Relaxed point defects in Sn3Ta2O8 (C2/c)

Each is one defect in a periodic cell, named by the atoms that it adds and removes. Nearby atoms may have rearranged, and its site needn't be the most stable one. Unless it was free, the lattice is the bulk crystal's, which may come from another functional.

N in place of one O atom (NO63Sn24Ta16, charge +1), loosely relaxed in r2SCAN+rVV10:
104
Lattice="0.5883 0 -11.139 0.2941 -9.8831 -5.5695 -14.0861 -2.4708 -0.0608" pbc="T T T"
O -0.363 -9.494 -16.303
O -2.891 -10.157 -14.964
Ta -10.395 -11.086 -14.66
O -1.661 -7.57 -14.563
O -12.074 -11.907 -14.402
O -8.466 -10.27 -14.401
O -4.11 -7.016 -13.532
O -0.505 -5.35 -13.469
O -10.922 -9.627 -13.385
Ta -2.202 -6.185 -13.237
O -9.696 -7.094 -12.877
Sn -13.413 -11.218 -12.587
Sn -4.839 -8.759 -12.633
Sn -7.816 -6.125 -12.568
Sn -4.964 -3.706 -12.582
Sn -7.823 -11.005 -12.531
Sn 0.64 -3.781 -12.493
O -3.009 -9.831 -12.151
O -3.127 -4.753 -12.234
Ta -10.569 -8.571 -11.88
Ta -10.541 -3.639 -11.891
O -1.866 -7.308 -11.777
O -1.837 -2.39 -11.799
O -8.625 -9.304 -11.602
O -8.621 -4.444 -11.621
O -12.243 -7.739 -11.544
O -4.286 -7.967 -10.758
O -0.647 -9.532 -10.702
O -0.719 -4.626 -10.747
O -4.29 -2.939 -10.746
O -11.042 -10.05 -10.625
O -11.082 -5.074 -10.58
Ta -2.331 -8.724 -10.462
Ta -2.394 -3.784 -10.476
O -9.823 -2.67 -10.108
O -9.964 -7.633 -10.023
Sn -5.124 -6.282 -9.859
Sn -7.997 -3.707 -9.751
Sn -13.524 -3.567 -9.832
Sn -8.056 -8.561 -9.715
Sn 0.505 -6.012 -9.71
Sn -5.025 -1.271 -9.732
O -3.216 -10.13 -9.38
O -3.301 -5.221 -9.439
Ta -10.707 -11.082 -9.101
Ta -10.809 -6.115 -9.054
O -1.933 -2.653 -9.069
O -1.981 -7.601 -8.998
O -12.382 -11.904 -8.824
O -8.76 -10.299 -8.834
O -8.873 -5.367 -8.842
O -12.645 -6.727 -8.633
O -4.484 -7.045 -7.97
O -0.917 -5.361 -7.961
O -4.294 -2.113 -7.957
O -0.791 -0.351 -7.989
O -11.206 -9.614 -7.824
O -11.227 -4.642 -7.806
Ta -2.617 -6.265 -7.682
Ta -2.333 -1.366 -7.615
O -10.049 -7.079 -7.31
O -9.976 -2.129 -7.31
Sn -8.126 -11.047 -6.975
Sn -5.248 -8.729 -6.965
Sn 0.356 -8.732 -6.958
Sn -8.166 -6.126 -6.999
Sn -5.168 -3.688 -6.983
Sn 0.086 -4.046 -6.835
O -3.394 -9.726 -6.611
O -3.383 -4.781 -6.62
N -1.447 -2.638 -6.39
Ta -10.868 -8.577 -6.303
Ta -10.838 -3.619 -6.295
O -2.204 -7.322 -6.221
O -8.929 -9.333 -6.086
O -12.548 -7.664 -6.054
O -8.905 -4.422 -6.068
O -12.54 -2.84 -6.034
O -4.265 -2.766 -5.282
O -4.591 -7.923 -5.142
O -0.917 -4.791 -5.107
O -11.351 -10.009 -5.028
O -11.353 -5.08 -5.035
Ta -2.646 -8.729 -4.85
Ta -2.561 -3.768 -4.889
O -10.135 -7.618 -4.536
O -10.113 -2.679 -4.526
Sn -8.269 -8.601 -4.213
Sn -5.353 -6.225 -4.229
Sn -8.255 -3.685 -4.209
Sn -13.824 -3.605 -4.203
Sn -5.312 -1.256 -4.239
Sn -13.829 -8.636 -4.03
O -3.482 -5.185 -3.87
Ta -11.011 -6.144 -3.527
O -2.193 -2.645 -3.449
O -9.057 -5.362 -3.278
O -12.676 -6.988 -3.227
O -4.684 -2.098 -2.424
O -1.103 -0.395 -2.337
O -11.495 -4.699 -2.247
Ta -2.77 -1.251 -2.096
O -10.279 -2.154 -1.748
O -12.813 -2.817 -0.474

N in place of one O atom (NO63Sn24Ta16, atomic moments summing to 0.8 μB), loosely relaxed in r2SCAN+rVV10:
104
Lattice="0.5883 0 -11.139 0.2941 -9.8831 -5.5695 -14.0861 -2.4708 -0.0608" pbc="T T T"
O -0.373 -9.505 -16.295
O -2.942 -10.128 -14.994
Ta -10.391 -11.115 -14.674
O -1.676 -7.582 -14.543
O -12.073 -11.93 -14.411
O -8.451 -10.314 -14.418
O -4.136 -6.99 -13.509
O -0.505 -5.348 -13.464
O -10.892 -9.66 -13.399
Ta -2.206 -6.157 -13.253
O -9.679 -7.124 -12.894
Sn -7.812 -11.058 -12.555
Sn -4.886 -8.695 -12.592
Sn -7.809 -6.144 -12.571
Sn -4.949 -3.691 -12.57
Sn 0.663 -8.751 -12.53
Sn 0.652 -3.805 -12.497
O -3.055 -9.743 -12.157
O -3.105 -4.721 -12.218
Ta -10.552 -8.603 -11.889
Ta -10.544 -3.666 -11.892
O -1.879 -7.277 -11.771
O -1.847 -2.339 -11.773
O -8.6 -9.364 -11.627
O -12.231 -7.785 -11.591
O -8.601 -4.457 -11.64
O -0.654 -9.494 -10.696
O -4.295 -7.912 -10.725
O -0.689 -4.581 -10.718
O -4.296 -2.931 -10.724
O -11.027 -10.068 -10.625
O -11.046 -5.11 -10.608
Ta -2.339 -8.677 -10.451
Ta -2.373 -3.75 -10.461
O -9.877 -7.656 -10.08
O -9.815 -2.706 -10.116
Sn -7.996 -8.618 -9.753
Sn -13.564 -8.494 -9.754
Sn -5.104 -6.226 -9.815
Sn -7.968 -3.722 -9.772
Sn -13.556 -3.582 -9.793
Sn -5.064 -1.263 -9.74
O -3.228 -10.116 -9.398
O -3.268 -5.191 -9.419
Ta -10.698 -11.113 -9.106
Ta -10.752 -6.165 -9.087
O -1.986 -7.568 -8.976
O -1.967 -2.622 -9.039
O -8.785 -5.395 -8.852
O -12.377 -11.934 -8.837
O -8.748 -10.328 -8.848
O -12.478 -6.902 -8.774
O -4.461 -6.995 -7.95
O -0.797 -0.359 -7.971
O -0.883 -5.284 -7.904
O -4.366 -2.07 -7.926
O -11.193 -9.653 -7.835
O -11.194 -4.697 -7.83
Ta -2.563 -6.204 -7.654
Ta -2.414 -1.299 -7.614
O -10.006 -7.115 -7.323
O -9.968 -2.173 -7.324
Sn -8.115 -11.073 -6.985
Sn -5.24 -8.67 -6.974
Sn -8.127 -6.147 -7.003
Sn -5.223 -3.689 -6.972
Sn 0.364 -8.752 -6.949
Sn 0.133 -3.891 -6.783
O -3.387 -9.668 -6.63
O -3.424 -4.767 -6.602
Ta -10.868 -8.596 -6.32
Ta -10.839 -3.659 -6.318
N -1.749 -2.519 -6.294
O -2.166 -7.282 -6.196
O -8.909 -9.372 -6.086
O -8.896 -4.452 -6.075
O -12.535 -2.864 -6.053
O -12.559 -7.771 -6.046
O -4.453 -2.845 -5.186
O -4.584 -7.881 -5.144
O -0.932 -4.691 -5.081
O -11.324 -10.049 -5.045
O -11.335 -5.111 -5.045
Ta -2.651 -8.704 -4.856
Ta -2.605 -3.706 -4.895
O -10.129 -7.646 -4.549
O -10.113 -2.708 -4.542
Sn -8.262 -8.632 -4.224
Sn -5.356 -6.194 -4.214
Sn -8.252 -3.706 -4.218
Sn -13.848 -3.593 -4.224
Sn -5.358 -1.23 -4.208
Sn -13.833 -8.605 -4.115
O -3.505 -5.202 -3.85
Ta -10.998 -6.171 -3.535
O -2.262 -2.636 -3.402
O -9.043 -5.389 -3.287
O -12.669 -7.003 -3.249
O -4.722 -2.034 -2.377
O -11.478 -4.723 -2.26
O -1.105 -0.388 -2.35
Ta -2.783 -1.224 -2.091
O -10.269 -2.181 -1.758
O -12.813 -2.848 -0.481

N in place of one O atom (NO143Sn54Ta36, charge -1), relaxed in r2SCAN+rVV10:
234
Lattice="0 -14.8247 0 14.0861 -7.4123 0.0608 -0.8824 0 16.7085" pbc="T T T"
O 12.812 -16.886 0.492
O 9.179 -15.291 0.524
O 12.815 -11.939 0.479
O 9.181 -10.321 0.503
O 12.817 -7.003 0.5
O 9.182 -5.405 0.519
O 2.449 -12.552 0.558
O 2.453 -7.609 0.555
O 2.454 -2.665 0.557
Ta 11.124 -16.068 0.78
Ta 11.118 -11.142 0.776
Ta 11.129 -6.187 0.775
O 3.664 -15.086 1.058
O 3.664 -10.145 1.055
O 3.668 -5.203 1.054
Sn 8.398 -18.543 1.446
Sn 5.528 -16.077 1.397
Sn 5.526 -11.133 1.397
Sn 8.394 -8.651 1.445
Sn 5.528 -6.201 1.396
Sn 13.988 -18.399 1.473
Sn 8.405 -13.603 1.469
Sn 13.967 -13.464 1.48
Sn 13.994 -8.531 1.455
O 10.23 -12.587 1.739
O 10.252 -17.547 1.794
O 10.253 -7.66 1.787
Ta 2.791 -13.607 2.071
Ta 2.78 -8.668 2.072
Ta 2.796 -3.726 2.068
O 11.469 -19.95 2.281
O 11.481 -14.999 2.261
O 1.108 -14.427 2.345
O 4.738 -12.823 2.318
O 11.469 -10.061 2.274
O 1.11 -9.483 2.332
O 4.747 -7.889 2.316
O 1.114 -4.536 2.336
O 4.747 -2.944 2.317
O 12.681 -12.715 3.243
O 9.032 -19.303 3.303
O 12.65 -17.674 3.291
O 9.062 -14.354 3.324
O 2.304 -12.162 3.344
O 9.035 -9.408 3.303
O 12.666 -7.805 3.28
O 2.312 -7.212 3.34
O 2.314 -2.275 3.342
Ta 10.972 -18.509 3.571
Ta 11.012 -13.6 3.619
Ta 10.98 -8.627 3.557
O 3.52 -14.565 3.843
O 3.513 -9.623 3.842
O 3.519 -4.68 3.842
Sn 13.855 -21.115 4.242
Sn 5.382 -13.569 4.178
Sn 13.849 -11.228 4.229
Sn 8.26 -11.104 4.225
Sn 5.376 -8.631 4.179
Sn 8.246 -6.159 4.239
Sn 5.382 -3.69 4.18
Sn 13.788 -16.158 4.324
Sn 8.261 -16.037 4.254
O 10.094 -17.067 4.602
O 10.113 -12.076 4.58
O 10.105 -7.153 4.57
Ta 2.648 -16.042 4.855
Ta 2.642 -11.098 4.855
Ta 2.642 -6.157 4.853
O 11.337 -19.585 5.064
O 4.596 -16.829 5.105
O 0.962 -15.228 5.128
N 11.448 -14.628 5.106
O 4.601 -11.883 5.103
O 0.958 -10.309 5.145
O 11.325 -9.68 5.068
O 4.594 -6.942 5.104
O 0.955 -5.348 5.12
O 12.546 -16.95 6.095
O 8.882 -15.314 6.124
O 2.175 -12.563 6.126
O 12.542 -11.915 6.08
O 8.884 -10.35 6.093
O 2.16 -7.612 6.126
O 12.522 -7.017 6.066
O 8.896 -5.408 6.092
O 2.158 -2.668 6.127
Ta 10.887 -16.015 6.313
Ta 10.835 -11.141 6.337
Ta 10.835 -6.197 6.346
O 3.376 -15.095 6.629
O 3.374 -10.149 6.627
O 3.369 -5.205 6.625
Sn 8.12 -18.531 7.019
Sn 5.241 -16.086 6.966
Sn 8.118 -13.609 7.017
Sn 13.687 -13.479 7.007
Sn 5.236 -11.142 6.965
Sn -0.365 -11.036 6.984
Sn 8.1 -8.667 7.017
Sn 13.707 -8.536 7.024
Sn 5.234 -6.197 6.965
O 9.955 -17.578 7.387
O 9.978 -12.617 7.361
O 9.959 -7.673 7.355
Ta 2.506 -13.616 7.639
Ta 2.501 -8.67 7.637
Ta 2.498 -3.728 7.637
O 11.166 -10.07 7.849
O 11.186 -19.973 7.856
O 11.178 -15.049 7.919
O 0.819 -14.429 7.915
O 4.454 -12.832 7.891
O 0.821 -9.489 7.918
O 4.449 -7.888 7.888
O 0.815 -4.541 7.912
O 4.449 -2.945 7.89
O 8.726 -19.306 8.888
O 12.386 -17.71 8.868
O 8.737 -14.338 8.893
O 12.377 -12.751 8.855
O 2.021 -12.166 8.916
O 8.736 -9.411 8.88
O 12.373 -7.81 8.853
O 2.018 -7.222 8.914
O 2.016 -2.279 8.915
Ta 10.678 -18.49 9.096
Ta 10.697 -13.583 9.134
Ta 10.686 -8.628 9.126
O 3.23 -14.569 9.414
O 3.227 -9.627 9.411
O 3.226 -4.685 9.409
Sn 13.559 -21.111 9.805
Sn 13.565 -16.177 9.802
Sn 7.966 -16.043 9.797
Sn 5.09 -13.575 9.753
Sn 13.568 -11.234 9.8
Sn 7.96 -11.105 9.802
Sn 5.088 -8.632 9.75
Sn 7.947 -6.163 9.804
Sn 5.086 -3.69 9.751
O 9.82 -12.086 10.142
O 9.809 -7.156 10.14
O 9.824 -17.027 10.154
Ta 2.351 -16.042 10.425
Ta 2.355 -11.101 10.424
Ta 2.353 -6.16 10.423
O 11.008 -19.572 10.623
O 11.035 -9.684 10.636
O 4.302 -16.826 10.676
O 0.667 -15.225 10.696
O 11.031 -14.608 10.672
O 4.304 -11.887 10.676
O 0.669 -10.289 10.698
O 4.303 -6.944 10.675
O 0.668 -5.346 10.693
O 12.233 -16.886 11.646
O 12.234 -11.945 11.64
O 12.23 -7.001 11.636
O 8.589 -15.297 11.667
O 1.866 -12.551 11.699
O 8.595 -10.348 11.661
O 1.866 -7.61 11.697
O 8.58 -5.416 11.668
O 1.866 -2.667 11.698
Ta 10.544 -16.076 11.918
Ta 10.543 -11.137 11.907
Ta 10.542 -6.177 11.899
O 3.078 -15.087 12.198
O 3.079 -10.146 12.196
O 3.079 -5.203 12.194
Sn 4.941 -16.078 12.536
Sn 4.941 -11.136 12.536
Sn 4.94 -6.196 12.536
Sn 7.808 -18.545 12.584
Sn 13.411 -18.413 12.594
Sn 7.811 -13.603 12.581
Sn 13.411 -13.473 12.594
Sn 7.818 -8.649 12.572
Sn 13.407 -8.528 12.593
O 9.666 -17.553 12.929
O 9.672 -12.614 12.917
O 9.672 -7.662 12.917
Ta 2.206 -13.608 13.211
Ta 2.205 -8.667 13.21
Ta 2.207 -3.727 13.21
O 10.878 -19.95 13.419
O 10.876 -15.019 13.434
O 10.878 -10.071 13.416
O 0.521 -14.424 13.483
O 4.156 -12.826 13.459
O 0.522 -9.484 13.481
O 4.157 -7.887 13.457
O 0.524 -4.542 13.477
O 4.158 -2.943 13.458
O 8.443 -19.292 14.447
O 12.078 -17.691 14.421
O 8.442 -14.344 14.448
O 12.082 -12.752 14.417
O 8.442 -9.396 14.436
O 12.081 -7.806 14.42
O 1.721 -12.161 14.485
O 1.722 -7.218 14.481
O 1.723 -2.276 14.483
Ta 10.391 -18.506 14.698
Ta 10.391 -13.561 14.698
Ta 10.392 -8.623 14.694
O 2.932 -14.564 14.982
O 2.93 -9.625 14.98
O 2.933 -4.683 14.978
Sn 4.793 -13.569 15.323
Sn 4.79 -8.63 15.322
Sn 4.79 -3.689 15.322
Sn 13.267 -21.111 15.377
Sn 13.261 -16.169 15.385
Sn 7.66 -16.035 15.371
Sn 13.26 -11.228 15.383
Sn 7.66 -11.084 15.362
Sn 7.663 -6.158 15.368
O 9.517 -17.031 15.707
O 9.524 -12.07 15.686
O 9.523 -7.143 15.708
Ta 2.057 -16.04 15.995
Ta 2.054 -11.097 15.997
Ta 2.051 -6.157 15.997
O 10.737 -19.566 16.207
O 4.007 -16.823 16.243
O 10.731 -14.622 16.203
O 4.007 -11.883 16.245
O 10.731 -9.678 16.198
O 4.011 -6.941 16.242
O 0.371 -15.224 16.266
O 0.369 -10.286 16.26
O 0.375 -5.335 16.255
